Relaxed structures from a DFT study of these cases:
- tetrakis(dimethylamido)hafnium adsorbed on a full inhibitor layer of butanethiol (bound by BuSH → C4H9S* + H*; 5.1 per nm²) on bare C54-TiSi2(001)
- the reaction Hf(NMe2)4 → C8H23HfN4* + H* (by C-H scission; Hf(NMe2)4 = tetrakis(dimethylamido)hafnium) at a full inhibitor layer of butanethiol (bound by BuSH → C4H9S* + H*; 5.1 per nm²) on bare C54-TiSi2(001)
- the reaction Hf(NMe2)4 → Hf(NMe2)3* + NMe2* (Hf(NMe2)4 = tetrakis(dimethylamido)hafnium) at a full inhibitor layer of butanethiol (bound by BuSH → C4H9S* + H*; 5.1 per nm²) on bare C54-TiSi2(001)
- the reaction [C4H9S]* + Hf(NMe2)4 → NMe2* + [C4H9S]Hf(NMe2)3 (Hf(NMe2)4 = tetrakis(dimethylamido)hafnium) at a full inhibitor layer of butanethiol (bound by BuSH → C4H9S* + H*; 5.1 per nm²) on bare C54-TiSi2(001)
- tetrakis(dimethylamido)hafnium adsorbed on a full inhibitor layer of butanethiol (bound by BuSH → C4H9S* + H*; 5.1 per nm²), less one molecule per cell, on bare C54-TiSi2(001)
- the reaction [C4H9S]* + Hf(NMe2)4 → NMe2* + [C4H9S]Hf(NMe2)3 (Hf(NMe2)4 = tetrakis(dimethylamido)hafnium) at a full inhibitor layer of butanethiol (bound by BuSH → C4H9S* + H*; 5.1 per nm²), less one molecule per cell, on bare C54-TiSi2(001)
- the reaction Hf(NMe2)4 → C8H23HfN4* + H* (by C-H scission; Hf(NMe2)4 = tetrakis(dimethylamido)hafnium) at a full inhibitor layer of butanethiol (bound by BuSH → C4H9S* + H*; 5.1 per nm²), less one molecule per cell, on bare C54-TiSi2(001)

They can include metastable forms and reference structures, such as a clean host or a free molecule. Learned potentials proposed many of the starting structures, and made any amorphous part.

A slab (C36H94HfN4S7Si64Ti32), relaxed in r2SCAN+rVV10 with the first 48 atoms held:
238
Lattice="12.5473 0 0 -1.763 12.492 0 0 0 32.5" pbc="T T F"
Si 4.962 0.254 6
Ti 2.242 0.781 6
Si 12.07 1.307 6
Si 9.447 1.816 6
Ti 6.727 2.342 6
Si 4.008 2.869 6
Si 1.384 3.377 6
Ti 11.212 3.904 6
Si 8.493 4.43 6
Si 5.869 4.939 6
Ti 3.15 5.465 6
Si 0.43 5.992 6
Si 10.354 6.5 6
Ti 7.634 7.027 6
Si 4.915 7.553 6
Si 2.292 8.062 6
Ti -0.428 8.588 6
Si 9.4 9.115 6
Si 6.776 9.623 6
Ti 4.057 10.15 6
Si 1.338 10.676 6
Si -1.286 11.184 6
Ti 8.542 11.711 6
Si 5.822 12.238 6
Ti 0 0 8.127
Si 9.828 0.527 8.127
Si 7.204 1.035 8.127
Ti 4.485 1.562 8.127
Si 1.765 2.088 8.127
Si 11.689 2.596 8.127
Ti 8.97 3.123 8.127
Si 6.25 3.65 8.127
Si 3.627 4.158 8.127
Ti 0.907 4.684 8.127
Si 10.735 5.211 8.127
Si 8.112 5.719 8.127
Ti 5.392 6.246 8.127
Si 2.673 6.773 8.127
Si 0.049 7.281 8.127
Ti 9.877 7.808 8.127
Si 7.158 8.334 8.127
Si 4.534 8.842 8.127
Ti 1.815 9.369 8.127
Si -0.905 9.896 8.127
Si 9.019 10.404 8.127
Ti 6.299 10.931 8.127
Si 3.58 11.457 8.127
Si 0.956 11.965 8.127
Si 0.947 1.043 10.249
Si -0.007 3.643 10.24
Si 6.308 7.254 10.245
Ti 3.586 7.795 10.236
Si 5.262 9.85 10.225
Si 7.312 12.017 10.241
Si 3.601 0.501 10.254
Ti 10.786 1.567 10.315
Si 8.051 2.094 10.267
Si 5.455 2.563 10.298
Ti 2.688 3.163 10.299
Si 9.917 4.152 10.275
Ti 7.218 4.662 10.278
Si 4.494 5.179 10.301
Si 1.82 5.742 10.259
Ti 11.662 6.255 10.297
Si 8.914 6.808 10.287
Si 0.866 8.318 10.25
Si 10.741 8.861 10.279
Ti 8.034 9.392 10.319
Si 2.767 10.428 10.314
Ti 0.008 10.945 10.338
Si 9.845 11.388 10.272
Ti 4.564 12.461 10.412
Si 6.574 10.795 12.08
Si 3.184 1.704 12.246
Si 11.572 0.179 12.261
Si -0.43 4.784 12.285
Si 6.765 5.99 12.326
Si 3.866 6.476 12.336
Si 2.739 9 12.269
Si 0.323 9.42 12.336
Ti 0.491 2.328 12.41
Si 7.74 3.335 12.412
Si 10.946 7.551 12.411
Ti 5.69 8.47 12.397
Ti 8.52 0.865 12.473
Si 10.304 2.933 12.473
Ti 4.938 3.778 12.468
Si 2.191 4.56 12.464
Ti 9.431 5.464 12.461
Ti 1.207 6.972 12.465
Si 8.352 8.135 12.515
Ti 10.299 10.069 12.494
Ti 2.314 11.7 12.471
Si -0.284 12.389 12.519
Si 5.873 1.183 12.732
H 5.957 5.154 13.461
H 4.698 7.216 13.518
Si 8.242 11.548 13.533
H 10.526 6.515 13.613
H 5.015 0.235 13.73
H 5.534 2.435 13.672
H 7.227 8.537 13.675
S 4.089 10.007 13.747
H 7.14 0.887 13.753
H 9.31 0.239 14.325
S 3.213 3.761 14.362
S 0.727 11.556 14.447
S 11.645 2.187 14.456
S 8.535 4.451 14.527
S 0.682 6.689 14.766
H 3.115 1.314 15.012
H 11.786 4.523 15.01
S 9.296 10.29 14.989
H 2.939 8.355 15.097
H 3.333 6.032 15.191
H 6.976 6.223 15.166
C 3.465 9.287 15.323
H 10.686 12.234 15.334
H 0.724 9.019 15.42
H 9.219 7.21 15.537
H -0.894 8.343 15.509
C 2.847 0.44 15.604
C 11.985 3.597 15.558
C 3.64 5.062 15.589
H 4.731 5.038 15.67
C 7.748 5.65 15.689
C 0.16 8.142 15.736
H 2.736 10.008 15.694
H 0.512 3.574 15.761
H 4.716 2.657 15.879
C 10.316 11.452 15.999
H 3.055 12.182 15.983
H 1.925 0.671 16.147
H 5.08 8.113 16.136
H 5.363 9.838 16.208
H 6.145 1.733 16.256
C 8.768 6.587 16.317
C 4.588 9.074 16.33
H -1.376 10.848 16.313
H 5.818 12.436 16.317
H 8.652 1.899 16.492
H 7.257 5.042 16.458
C 3.96 0.048 16.564
C 5.271 2.21 16.701
H 10.213 4.034 16.674
H 10.489 0.149 16.769
C 11.172 3.537 16.844
H 9.588 6.007 16.759
C 2.977 4.771 16.926
H 1.934 5.1 16.875
H 7.423 8.152 16.909
H 10.927 2.5 17.086
H 2.958 3.691 17.107
C 0.36 7.869 17.221
H 1.858 11.701 17.183
C 9.569 12.065 17.167
H 0.134 1.236 17.323
H 5.623 3.019 17.346
H 1.341 7.398 17.368
C 8.138 7.473 17.386
C 5.895 12.189 17.381
C 4.419 1.202 17.455
H 9.757 8.897 17.478
H 6.712 11.471 17.506
C 8.459 1.915 17.563
H -0.38 7.136 17.56
H -0.294 5.161 17.739
H 0.971 9.864 17.705
H 4.965 11.71 17.694
H 3.19 8.422 17.827
C 4.034 9.115 17.752
H 9.152 11.278 17.809
H 3.543 1.693 17.898
H 3.754 6.529 17.871
H 3.6 10.106 17.931
C 12.22 0.505 17.996
C 11.899 4.167 18.023
H -0.729 9.555 17.986
H 8.673 2.819 18.12
H 4.724 5.101 18.136
C 3.687 5.46 18.082
H 7.561 6.849 18.08
C 0.267 9.115 18.086
N 7.906 0.892 18.186
H 0.252 3.581 18.247
C 9.173 8.276 18.161
H -0.267 11.823 18.17
H 4.992 0.799 18.298
H 11.581 1.088 18.668
H 9.869 7.618 18.69
H 5.497 7.798 18.657
C 5.065 8.787 18.823
H 5.891 9.504 18.817
C -1.009 12.301 18.81
H 8.707 8.935 18.9
H 10.138 4.881 19.066
C 11.022 4.265 19.263
H 1.282 0.524 19.446
C 2.986 5.24 19.415
H 1.963 5.626 19.384
H -1.433 11.525 19.455
H 6.269 3.251 19.553
H 10.667 3.276 19.574
C 0.555 8.838 19.555
H 2.506 11.623 19.649
H 2.924 4.173 19.652
H 7.521 4.49 19.677
H 1.566 8.439 19.687
H 4.621 8.791 19.822
H -0.144 8.099 19.956
H 4.141 11.04 20.001
H 11.556 4.708 20.108
H 3.508 5.736 20.237
H 0.47 9.743 20.161
H 10.154 0.704 20.319
Hf 7.411 0.944 20.288
C 6.944 3.758 20.261
H 8.686 11.455 20.337
C 3.307 11.628 20.404
H 3.611 1.387 20.481
N 5.499 0.482 20.731
N 7.806 2.8 20.936
C 8.24 12.281 20.908
H 6.307 4.31 20.967
C 4.41 1.291 21.23
N 6.827 12.063 21.167
H 2.933 11.093 21.288
H 9.305 4.195 21.446
H 6.952 9.973 21.445
H 4.758 2.293 21.486
H 8.812 12.398 21.839
C 8.685 3.413 21.904
C 6.582 10.876 21.953
H 3.965 0.848 22.131
H 5.513 10.752 22.131
H 9.349 2.664 22.339
H 8.115 3.878 22.72
H 7.085 10.931 22.928

A slab (C28H70S7Si64Ti32), relaxed in r2SCAN+rVV10 with the first 48 atoms held:
201
Lattice="12.5473 0 0 -1.763 12.492 0 0 0 27.5" pbc="T T F"
Si 4.962 0.254 6
Ti 2.242 0.781 6
Si 12.07 1.307 6
Si 9.447 1.816 6
Ti 6.727 2.342 6
Si 4.008 2.869 6
Si 1.384 3.377 6
Ti 11.212 3.904 6
Si 8.493 4.43 6
Si 5.869 4.939 6
Ti 3.15 5.465 6
Si 0.43 5.992 6
Si 10.354 6.5 6
Ti 7.634 7.027 6
Si 4.915 7.553 6
Si 2.292 8.062 6
Ti -0.428 8.588 6
Si 9.4 9.115 6
Si 6.776 9.623 6
Ti 4.057 10.15 6
Si 1.338 10.676 6
Si -1.286 11.184 6
Ti 8.542 11.711 6
Si 5.822 12.238 6
Ti 0 0 8.127
Si 9.828 0.527 8.127
Si 7.204 1.035 8.127
Ti 4.485 1.562 8.127
Si 1.765 2.088 8.127
Si 11.689 2.596 8.127
Ti 8.97 3.123 8.127
Si 6.25 3.65 8.127
Si 3.627 4.158 8.127
Ti 0.907 4.684 8.127
Si 10.735 5.211 8.127
Si 8.112 5.719 8.127
Ti 5.392 6.246 8.127
Si 2.673 6.773 8.127
Si 0.049 7.281 8.127
Ti 9.877 7.808 8.127
Si 7.158 8.334 8.127
Si 4.534 8.842 8.127
Ti 1.815 9.369 8.127
Si -0.905 9.896 8.127
Si 9.019 10.404 8.127
Ti 6.299 10.931 8.127
Si 3.58 11.457 8.127
Si 0.956 11.965 8.127
Si -0.003 3.643 10.245
Si 6.298 7.263 10.24
Ti 3.584 7.8 10.231
Si 0.866 8.317 10.245
Si 3.584 0.51 10.254
Si 0.93 1.041 10.257
Ti 10.773 1.563 10.321
Si 8.046 2.093 10.263
Si 5.449 2.577 10.293
Ti 2.69 3.167 10.299
Si 9.926 4.142 10.277
Ti 7.221 4.658 10.266
Si 4.494 5.186 10.306
Si 1.82 5.737 10.268
Ti 11.662 6.257 10.3
Si 8.926 6.774 10.272
Si 10.752 8.869 10.276
Ti 8.09 9.336 10.254
Si 5.333 9.914 10.284
Si 2.775 10.423 10.312
Si 9.85 11.41 10.264
Si 7.215 11.984 10.288
Ti 6.284 0.008 10.373
Ti 0.006 10.939 10.35
Si 7.156 10.595 12.192
Si 11.503 0.185 12.299
Si 3.162 1.71 12.25
Si -0.424 4.787 12.288
Si 6.772 5.984 12.304
Si 3.874 6.498 12.339
Si 2.733 9.011 12.276
Si 0.262 9.38 12.336
Ti 8.541 0.862 12.441
Ti 0.479 2.33 12.421
Si 7.727 3.33 12.393
Si 10.943 7.564 12.418
Ti 5.709 8.5 12.375
Si 10.307 2.918 12.489
Ti 4.94 3.777 12.47
Si 2.216 4.548 12.488
Ti 9.435 5.454 12.458
Ti 1.219 6.969 12.474
Si 8.357 8.07 12.472
Ti 10.149 10.087 12.474
Ti 2.323 11.717 12.459
Si -0.306 12.391 12.532
Si 5.895 1.176 12.728
H 5.959 5.177 13.441
H 4.706 7.245 13.509
H 10.54 6.537 13.621
H 7.24 8.532 13.632
S 4.132 10.082 13.646
H 5.009 0.245 13.716
H 7.151 0.834 13.726
H 5.535 2.419 13.665
Si 8.242 11.77 13.869
S 3.268 3.77 14.4
S 0.753 11.579 14.438
S 11.629 2.215 14.473
S 8.495 4.43 14.477
S 0.768 6.639 14.757
S 9.393 10.245 14.948
H 3.149 1.333 15.04
H 11.564 4.55 15.055
H 3.465 6.061 15.137
H 6.966 6.237 15.119
H 3.307 8.437 15.218
C 3.646 9.471 15.314
H 0.716 8.988 15.358
H 9.233 7.16 15.479
H 10.805 12.131 15.467
C 2.872 0.451 15.617
C 11.844 3.639 15.594
C 3.766 5.102 15.564
H 4.857 5.057 15.603
C 7.722 5.641 15.637
H 2.798 10.085 15.62
H 0.366 3.712 15.81
H -0.775 8.147 15.79
C 0.32 8.07 15.795
H 5.028 2.547 16.033
H 5.4 10.508 16.039
H 3.088 12.213 16.012
H 5.499 8.762 16.141
C 10.383 11.327 16.071
H 1.944 0.672 16.153
C 8.787 6.53 16.257
C 4.818 9.61 16.279
H 7.223 5.041 16.405
H -1.343 10.688 16.406
C 3.97 0.034 16.584
H 9.966 3.63 16.633
H 6.331 1.586 16.716
H 9.595 5.906 16.651
H 8.735 12.469 16.799
C 11.025 3.483 16.866
C 3.161 4.894 16.94
H 2.095 5.143 16.9
H 7.532 8.133 16.942
C 5.4 2.104 16.96
H 1.864 11.65 17.142
H 3.233 3.84 17.225
H 1.918 7.691 17.175
C 0.837 7.861 17.21
C 9.564 11.887 17.218
H 11.115 2.466 17.252
C 8.231 7.409 17.371
H 9.899 8.776 17.431
H 0.059 1.095 17.535
H 11.493 5.476 17.506
C 4.387 1.138 17.561
H 0.404 6.945 17.627
H 5.638 2.917 17.65
H 3.865 6.792 17.67
C 4.35 9.694 17.731
H 1.042 9.923 17.74
H 9.121 11.071 17.799
H 3.494 1.676 17.902
C 11.479 4.469 17.936
H 3.609 8.912 17.927
H 3.829 10.645 17.876
C 3.862 5.745 17.992
C 12.16 0.294 18.135
H 4.917 5.449 18.052
H 7.655 6.792 18.071
C 9.334 8.142 18.119
C 0.533 9.034 18.127
H -0.538 9.254 18.09
H -0.032 4.243 18.213
H -0.277 11.686 18.242
H 4.819 0.672 18.453
H 6.291 10.283 18.499
H 10.036 7.437 18.573
H 5.929 8.57 18.7
C 5.494 9.571 18.728
H 11.484 0.785 18.842
H 9.572 4.757 18.924
H 8.934 8.778 18.912
C -1.053 12.067 18.907
C 10.591 4.448 19.172
H 2.155 5.908 19.313
C 3.207 5.62 19.361
H -1.454 11.218 19.468
H 1.192 0.25 19.618
H 10.534 3.443 19.597
H 2.018 8.577 19.645
C 0.948 8.787 19.57
H 3.252 4.587 19.718
H 5.155 9.763 19.747
H 10.966 5.118 19.949
H 0.415 7.927 19.984
H 3.695 6.253 20.105
H 0.732 9.651 20.202

A slab (C36H94HfN4S7Si64Ti32, net moment 0.7 μB), relaxed in r2SCAN+rVV10 with the first 48 atoms held:
238
Lattice="12.5473 0 0 -1.763 12.492 0 0 0 32.5" pbc="T T F"
Si 4.962 0.254 6
Ti 2.242 0.781 6
Si 12.07 1.307 6
Si 9.447 1.816 6
Ti 6.727 2.342 6
Si 4.008 2.869 6
Si 1.384 3.377 6
Ti 11.212 3.904 6
Si 8.493 4.43 6
Si 5.869 4.939 6
Ti 3.15 5.465 6
Si 0.43 5.992 6
Si 10.354 6.5 6
Ti 7.634 7.027 6
Si 4.915 7.553 6
Si 2.292 8.062 6
Ti -0.428 8.588 6
Si 9.4 9.115 6
Si 6.776 9.623 6
Ti 4.057 10.15 6
Si 1.338 10.676 6
Si -1.286 11.184 6
Ti 8.542 11.711 6
Si 5.822 12.238 6
Ti 0 0 8.127
Si 9.828 0.527 8.127
Si 7.204 1.035 8.127
Ti 4.485 1.562 8.127
Si 1.765 2.088 8.127
Si 11.689 2.596 8.127
Ti 8.97 3.123 8.127
Si 6.25 3.65 8.127
Si 3.627 4.158 8.127
Ti 0.907 4.684 8.127
Si 10.735 5.211 8.127
Si 8.112 5.719 8.127
Ti 5.392 6.246 8.127
Si 2.673 6.773 8.127
Si 0.049 7.281 8.127
Ti 9.877 7.808 8.127
Si 7.158 8.334 8.127
Si 4.534 8.842 8.127
Ti 1.815 9.369 8.127
Si -0.905 9.896 8.127
Si 9.019 10.404 8.127
Ti 6.299 10.931 8.127
Si 3.58 11.457 8.127
Si 0.956 11.965 8.127
Si 0.947 1.043 10.249
Si -0.007 3.644 10.241
Si 6.309 7.253 10.246
Ti 3.587 7.796 10.236
Si 0.867 8.318 10.249
Si 5.266 9.852 10.227
Si 7.308 12.018 10.24
Si 3.6 0.501 10.253
Ti 10.784 1.568 10.316
Si 8.049 2.097 10.268
Si 5.454 2.563 10.297
Ti 2.688 3.163 10.299
Si 9.918 4.151 10.275
Ti 7.218 4.662 10.277
Si 4.495 5.179 10.302
Si 1.821 5.741 10.26
Ti 11.662 6.255 10.296
Si 8.915 6.806 10.285
Si 10.742 8.861 10.279
Ti 8.037 9.391 10.318
Si 2.768 10.427 10.315
Ti 0.007 10.945 10.338
Si 9.845 11.389 10.273
Ti 4.564 12.462 10.412
Si 6.587 10.793 12.084
Si 3.181 1.703 12.245
Si 11.565 0.179 12.263
Si -0.431 4.785 12.285
Si 6.768 5.989 12.326
Si 3.864 6.476 12.337
Si 2.743 9 12.272
Si 0.325 9.42 12.334
Ti 0.49 2.328 12.41
Si 7.74 3.342 12.422
Si 10.948 7.55 12.412
Ti 5.692 8.471 12.397
Ti 8.519 0.869 12.468
Si 10.304 2.932 12.476
Ti 4.938 3.778 12.468
Si 2.19 4.557 12.467
Ti 9.432 5.465 12.46
Ti 1.206 6.971 12.464
Si 8.354 8.128 12.512
Ti 10.299 10.068 12.493
Ti 2.313 11.7 12.472
Si -0.288 12.388 12.519
Si 5.871 1.183 12.733
H 5.955 5.157 13.459
H 4.699 7.215 13.517
H 10.526 6.514 13.613
Si 8.237 11.558 13.551
H 5.012 0.236 13.73
H 7.137 0.888 13.745
H 5.533 2.437 13.672
H 7.233 8.532 13.673
S 4.091 10.007 13.75
H 9.304 0.245 14.335
S 11.634 2.189 14.446
S 3.21 3.759 14.359
S 0.723 11.553 14.441
S 8.535 4.439 14.517
S 0.671 6.689 14.755
H 3.095 1.311 15.025
H 11.787 4.52 15.016
S 9.293 10.285 14.987
H 2.939 8.357 15.098
H 3.324 6.025 15.206
H 6.968 6.199 15.166
C 3.465 9.287 15.326
H 10.683 12.229 15.338
H 0.734 9.013 15.427
H 9.21 7.195 15.532
H -0.893 8.354 15.498
C 2.835 0.428 15.611
C 11.98 3.591 15.559
C 3.625 5.051 15.6
H 4.714 5.023 15.693
C 7.744 5.63 15.685
C 0.157 8.14 15.733
H 2.737 10.01 15.696
H 0.506 3.558 15.762
H 4.69 2.646 15.901
C 10.312 11.446 16.001
H 3.053 12.188 15.984
H 5.088 8.12 16.13
H 1.912 0.645 16.157
H 5.349 9.849 16.234
H 6.139 1.768 16.325
C 8.765 6.566 16.312
C 4.584 9.072 16.336
H -1.382 10.839 16.314
H 8.637 1.819 16.542
H 7.261 5.015 16.454
H 5.488 12.416 16.478
C 3.952 0.037 16.567
C 5.235 2.215 16.739
H 10.204 4.014 16.678
H 9.588 5.987 16.746
H 10.484 0.143 16.776
C 11.166 3.522 16.844
C 2.946 4.748 16.927
H 1.904 5.075 16.867
H 7.417 8.124 16.922
H 10.925 2.485 17.084
H 2.926 3.666 17.096
C 0.342 7.851 17.216
H 1.858 11.679 17.174
C 9.56 12.052 17.17
H 0.135 1.216 17.351
H 5.545 3.033 17.394
H 1.317 7.37 17.367
C 8.139 7.445 17.389
H 6.73 11.543 17.389
C 4.394 1.184 17.474
H -0.408 7.123 17.541
H 9.752 8.875 17.475
C 5.83 12.162 17.488
C 8.462 1.872 17.613
H -0.297 5.146 17.739
H 0.966 9.838 17.723
H 3.181 8.381 17.811
C 4.019 9.083 17.755
H 9.137 11.263 17.803
H 3.508 1.657 17.919
H 3.688 6.498 17.916
H 3.576 10.066 17.948
C 12.207 0.484 18.013
C 11.892 4.153 18.024
H -0.738 9.538 17.992
H 5.054 11.56 17.964
H 8.695 2.787 18.143
C 3.639 5.423 18.101
H 7.569 6.815 18.084
C 0.254 9.091 18.092
H 0.243 3.566 18.25
H 4.681 5.08 18.153
C 9.176 8.247 18.159
H -0.284 11.794 18.212
H 4.97 0.778 18.311
N 7.86 0.869 18.273
H 5.482 7.76 18.65
H 11.56 1.065 18.677
H 9.88 7.588 18.676
C 5.046 8.744 18.826
H 5.869 9.465 18.834
C -1.038 12.269 18.84
H 8.715 8.899 18.907
H 10.131 4.871 19.066
C 11.015 4.256 19.264
C 2.936 5.158 19.425
H 1.905 5.521 19.398
H 1.243 0.485 19.493
H -1.479 11.491 19.471
H 6.244 3.253 19.566
H 10.66 3.27 19.578
H 2.9 4.085 19.639
C 0.533 8.795 19.559
H 7.502 4.485 19.692
H 1.541 8.391 19.691
H 2.444 11.613 19.678
H 4.596 8.734 19.822
H -0.171 8.054 19.948
H 11.551 4.703 20.106
H 4.057 10.997 20.078
H 0.449 9.693 20.175
H 10.134 0.596 20.291
Hf 7.371 0.934 20.335
C 6.915 3.761 20.276
H 3.444 5.65 20.259
H 8.589 11.337 20.36
C 3.23 11.613 20.45
H 3.576 1.399 20.496
N 5.448 0.46 20.765
C 8.201 12.203 20.918
N 7.763 2.802 20.963
H 6.277 4.324 20.972
C 4.371 1.294 21.25
N 6.792 12.059 21.234
H 2.821 11.104 21.335
H 4.736 2.292 21.498
H 9.275 4.185 21.468
H 6.842 9.973 21.566
H 8.814 12.321 21.823
C 8.642 3.417 21.93
C 6.524 10.905 22.059
H 3.912 0.869 22.153
H 5.457 10.828 22.273
H 9.292 2.665 22.38
H 8.073 3.9 22.737
H 7.057 10.964 23.018

A slab (C26H67NS6Si64Ti32), relaxed in r2SCAN+rVV10 with the first 48 atoms held:
196
Lattice="12.5473 0 0 -1.763 12.492 0 0 0 32.5" pbc="T T F"
Si 4.962 0.254 6
Ti 2.242 0.781 6
Si 12.07 1.307 6
Si 9.447 1.816 6
Ti 6.727 2.342 6
Si 4.008 2.869 6
Si 1.384 3.377 6
Ti 11.212 3.904 6
Si 8.493 4.43 6
Si 5.869 4.939 6
Ti 3.15 5.465 6
Si 0.43 5.992 6
Si 10.354 6.5 6
Ti 7.634 7.027 6
Si 4.915 7.553 6
Si 2.292 8.062 6
Ti -0.428 8.588 6
Si 9.4 9.115 6
Si 6.776 9.623 6
Ti 4.057 10.15 6
Si 1.338 10.676 6
Si -1.286 11.184 6
Ti 8.542 11.711 6
Si 5.822 12.238 6
Ti 0 0 8.127
Si 9.828 0.527 8.127
Si 7.204 1.035 8.127
Ti 4.485 1.562 8.127
Si 1.765 2.088 8.127
Si 11.689 2.596 8.127
Ti 8.97 3.123 8.127
Si 6.25 3.65 8.127
Si 3.627 4.158 8.127
Ti 0.907 4.684 8.127
Si 10.735 5.211 8.127
Si 8.112 5.719 8.127
Ti 5.392 6.246 8.127
Si 2.673 6.773 8.127
Si 0.049 7.281 8.127
Ti 9.877 7.808 8.127
Si 7.158 8.334 8.127
Si 4.534 8.842 8.127
Ti 1.815 9.369 8.127
Si -0.905 9.896 8.127
Si 9.019 10.404 8.127
Ti 6.299 10.931 8.127
Si 3.58 11.457 8.127
Si 0.956 11.965 8.127
Si -0.003 3.632 10.249
Si 9.881 4.179 10.223
Ti 7.188 4.671 10.212
Si 5.334 9.859 10.216
Si 3.563 0.513 10.256
Si 0.918 1.041 10.268
Ti 10.78 1.545 10.313
Si 8.047 2.079 10.317
Si 5.461 2.568 10.315
Ti 2.678 3.156 10.311
Si 4.473 5.184 10.3
Si 1.827 5.725 10.286
Ti 11.656 6.239 10.32
Si 8.912 6.79 10.256
Si 6.312 7.231 10.309
Ti 3.612 7.803 10.25
Si 0.884 8.296 10.257
Si 10.752 8.844 10.262
Si 2.763 10.415 10.315
Ti 0.015 10.945 10.331
Si 9.858 11.43 10.252
Si 7.231 12.038 10.278
Ti 4.511 12.489 10.348
Ti 8.035 9.432 10.395
Si 5.711 11.171 12.165
Si 11.463 0.121 12.324
Si 3.102 1.699 12.267
Si 10.29 3.057 12.299
Si 7.73 3.422 12.337
Si -0.358 4.768 12.321
Si 3.871 6.475 12.346
Si 2.779 8.972 12.315
Si 0.374 9.433 12.308
Ti 9.464 5.493 12.384
Si 6.865 5.863 12.376
Si 10.979 7.547 12.422
Si 8.372 7.964 12.435
Ti 5.754 8.559 12.411
Ti 10.313 10.038 12.442
Ti 0.428 2.304 12.486
Ti 4.954 3.813 12.476
Si 2.223 4.519 12.55
Ti 1.221 6.971 12.509
Ti 2.277 11.684 12.477
Si -0.367 12.341 12.517
Si 5.737 1.233 12.649
Si 7.971 10.954 12.675
Ti 8.613 0.96 12.786
H 4.832 7.217 13.424
H 5.96 5.207 13.497
H 6.955 0.989 13.592
H 5.489 2.484 13.648
H 10.538 6.447 13.628
H 7.251 8.374 13.612
H 4.983 0.237 13.695
S 4.043 9.925 13.878
S 3.323 3.78 14.44
S 0.646 11.52 14.432
S 8.909 10.05 14.595
N 8.848 1.156 14.726
S -0.028 1.994 14.772
S 0.688 6.794 14.807
H 9.647 3.095 14.935
H 3.837 6.063 14.93
H -0.917 8.565 15.041
H 2.991 1.26 15.121
H 6.268 11.725 15.072
H 0.459 4.311 15.282
H 3.288 8.189 15.396
H 9.048 12.317 15.417
C 9.152 2.326 15.525
H 5.804 4.306 15.492
C 3.819 5.157 15.542
H 0.689 9.094 15.494
C 3.476 9.257 15.516
H 10.617 11.515 15.46
C 8.182 0.186 15.581
H 5.965 6.8 15.564
C -0.02 8.277 15.603
C 2.76 0.34 15.662
H 2.535 9.766 15.726
C 9.554 11.385 15.675
C 0.047 3.471 15.839
H 7.195 0.562 15.9
H 8.231 2.753 15.956
H 3.023 12.19 15.987
H 11.565 3.732 16.108
H 1.835 0.504 16.216
C 5.187 4.9 16.175
H 3.029 5.282 16.286
H 7.948 5.474 16.261
H 5.468 9.069 16.3
H 9.817 2.06 16.36
C 5.919 6.202 16.483
H 7.006 12.488 16.491
C 4.529 9.57 16.56
H 4.74 10.645 16.56
C 2.134 12.429 16.583
H 10.142 7.488 16.671
H 1.909 3.006 16.784
H 11.238 6.133 16.825
H 4.548 1.936 17.006
C 7.331 5.983 17.007
C 0.876 3.206 17.087
H 5.074 4.303 17.087
C -0.375 8.048 17.062
C 9.339 10.983 17.125
H 1.862 11.52 17.134
H 5.339 6.786 17.205
H 7.816 6.933 17.241
C 10.99 7.109 17.255
H 9.832 10.022 17.316
H 8.271 10.816 17.31
H 1.054 5.307 17.503
H -0.615 9.027 17.502
C 4.236 1.05 17.57
H 0.518 2.301 17.592
H 0.499 7.672 17.608
H 11.146 0.5 17.893
H 7.328 5.371 17.913
H -1.606 12.195 17.889
H 6.243 0.366 18.028
H 3.774 8.105 17.954
C 4.085 9.156 17.96
H 3.331 1.338 18.118
C 0.846 4.384 18.056
C 9.876 12.033 18.091
H 3.196 9.733 18.239
H -0.167 4.497 18.459
C 5.325 0.642 18.553
C 10.596 6.959 18.716
H 6.073 8.776 18.736
H 2.867 4.161 18.805
H 9.781 6.244 18.844
C 5.192 9.374 18.983
H 5.5 10.422 19.001
H 10.268 7.915 19.135
H 3.25 12.273 19.149
H 5.568 1.454 19.242
C 1.846 4.221 19.192
H 11.442 6.612 19.316
C 9.677 11.63 19.546
H 1.656 3.303 19.755
H 10.193 10.692 19.764
H 8.617 11.481 19.769
H 1.803 5.057 19.893
H 4.873 9.101 19.99
H 10.059 12.389 20.23

A molecule (C10H27HfN3S), relaxed in r2SCAN+rVV10:
42
C10H27HfN3S
C -0.34 3.825 0.154
C -0.412 3.873 -1.369
C 0.092 2.596 -2.041
C -0.835 1.408 -1.829
S -0.183 -0.143 -2.579
H 0.685 3.64 0.483
H -0.669 4.766 0.597
H -0.965 3.032 0.571
H 0.186 4.716 -1.728
H -1.441 4.073 -1.688
H 0.206 2.753 -3.117
H 1.084 2.343 -1.656
H -1.817 1.597 -2.268
H -1.015 1.275 -0.749
Hf 0.05 -0.988 -0.304
C -1.747 -1.883 1.903
N -1.722 -1.109 0.676
C -3.036 -0.621 0.319
H -2.426 -2.745 1.827
H -0.75 -2.269 2.14
H -2.078 -1.277 2.758
H -3.435 0.063 1.083
H -3.755 -1.446 0.214
H -3.006 -0.087 -0.632
C 0 -3.933 -0.758
N 0.863 -2.838 -0.355
C 2.184 -3.295 0.011
H -0.999 -3.566 -1.017
H -0.117 -4.675 0.047
H 0.396 -4.458 -1.638
H 2.808 -2.455 0.321
H 2.146 -4.013 0.844
H 2.683 -3.799 -0.829
C 2.606 0.501 0.195
N 1.322 0.158 0.773
C 1.169 0.687 2.111
H 2.694 0.107 -0.823
H 2.748 1.591 0.136
H 3.44 0.094 0.787
H 1.247 1.784 2.122
H 0.195 0.417 2.521
H 1.944 0.3 2.788
